Relaxed structures: KCuMoN2

A uniaxial stress strained KCuMoN2 along [100]. Positive strain is tensile. Indices refer to the conventional cell of the ordered crystal (P-4m2). The atoms and the rest of the lattice relaxed, so that the only stress is the imposed one.

KCuMoN2 (P-4m2), relaxed in PBE (GPAW):
{"group": "P-4m2", "cell": {"a": 3.659, "c": 6.262}, "sites": [["Cu", "1d", 0, 0, 0.5], ["K", "1a", 0, 0, 0], ["Mo", "1c", 0.5, 0.5, 0.5], ["N", "2g", 0, 0.5, 0.6479]]}

KCuMoN2 (P-4m2), relaxed in vdW-DF2 (SIESTA):
{"group": "P-4m2", "cell": {"a": 3.752, "c": 6.306}, "sites": [["Cu", "1d", 0, 0, 0.5], ["K", "1a", 0, 0, 0], ["Mo", "1c", 0.5, 0.5, 0.5], ["N", "2g", 0, 0.5, 0.653]]}

KCuMoN2 (P-4m2), -0.5% uniaxial strain along [100], relaxed in PBE (GPAW):
{"group": "Pmm2", "cell": {"a": 3.641, "b": 3.668, "c": 6.265}, "sites": [["Cu", "1a", 0, 0, 0.5006], ["K", "1a", 0, 0, 0.0002], ["Mo", "1d", 0.5, 0.5, 0.4993], ["N", "1b", 0, 0.5, 0.6483], ["N", "1c", 0.5, 0, 0.3516]]}

KCuMoN2 (P-4m2), -0.5% uniaxial strain along [100], relaxed in vdW-DF2 (SIESTA):
{"group": "Pmm2", "cell": {"a": 3.733, "b": 3.76, "c": 6.31}, "sites": [["Cu", "1a", 0, 0, 0.5001], ["K", "1a", 0, 0, 0], ["Mo", "1d", 0.5, 0.5, 0.4996], ["N", "1b", 0, 0.5, 0.6536], ["N", "1c", 0.5, 0, 0.3466]]}

KCuMoN2 (P-4m2), -1% uniaxial strain along [100], relaxed in PBE (GPAW):
{"group": "Pmm2", "cell": {"a": 3.623, "b": 3.677, "c": 6.269}, "sites": [["Cu", "1a", 0, 0, 0.5012], ["K", "1a", 0, 0, 0.0004], ["Mo", "1d", 0.5, 0.5, 0.4986], ["N", "1b", 0, 0.5, 0.6487], ["N", "1c", 0.5, 0, 0.3512]]}

KCuMoN2 (P-4m2), -1% uniaxial strain along [100], relaxed in vdW-DF2 (SIESTA):
{"group": "Pmm2", "cell": {"a": 3.714, "b": 3.768, "c": 6.315}, "sites": [["Cu", "1a", 0, 0, 0.5003], ["K", "1a", 0, 0, 0], ["Mo", "1d", 0.5, 0.5, 0.4992], ["N", "1b", 0, 0.5, 0.6543], ["N", "1c", 0.5, 0, 0.3462]]}

KCuMoN2 (P-4m2), -1.5% uniaxial strain along [100], relaxed in PBE (GPAW):
{"group": "Pmm2", "cell": {"a": 3.604, "b": 3.685, "c": 6.273}, "sites": [["Cu", "1a", 0, 0, 0.5019], ["K", "1a", 0, 0, 0.0006], ["Mo", "1d", 0.5, 0.5, 0.4977], ["N", "1b", 0, 0.5, 0.6491], ["N", "1c", 0.5, 0, 0.3506]]}

KCuMoN2 (P-4m2), -1.5% uniaxial strain along [100], relaxed in vdW-DF2 (SIESTA):
{"group": "Pmm2", "cell": {"a": 3.695, "b": 3.777, "c": 6.319}, "sites": [["Cu", "1a", 0, 0, 0.5011], ["K", "1a", 0, 0, 0], ["Mo", "1d", 0.5, 0.5, 0.4985], ["N", "1b", 0, 0.5, 0.6547], ["N", "1c", 0.5, 0, 0.3457]]}

KCuMoN2 (P-4m2), -1.5% uniaxial strain along [100], other dimensions held, relaxed in PBE (GPAW):
{"group": "Pmm2", "cell": {"a": 3.604, "b": 3.659, "c": 6.263}, "sites": [["Cu", "1a", 0, 0, 0.5015], ["K", "1a", 0, 0, 0.0004], ["Mo", "1d", 0.5, 0.5, 0.4983], ["N", "1b", 0, 0.5, 0.6507], ["N", "1c", 0.5, 0, 0.349]]}

KCuMoN2 (P-4m2), -1.5% uniaxial strain along [100], other dimensions held, relaxed in vdW-DF2 (SIESTA):
{"group": "Pmm2", "cell": {"a": 3.695, "b": 3.752, "c": 6.306}, "sites": [["Cu", "1a", 0, 0, 0.501], ["K", "1a", 0, 0, 0.9999], ["Mo", "1d", 0.5, 0.5, 0.4988], ["N", "1b", 0, 0.5, 0.6561], ["N", "1c", 0.5, 0, 0.3442]]}
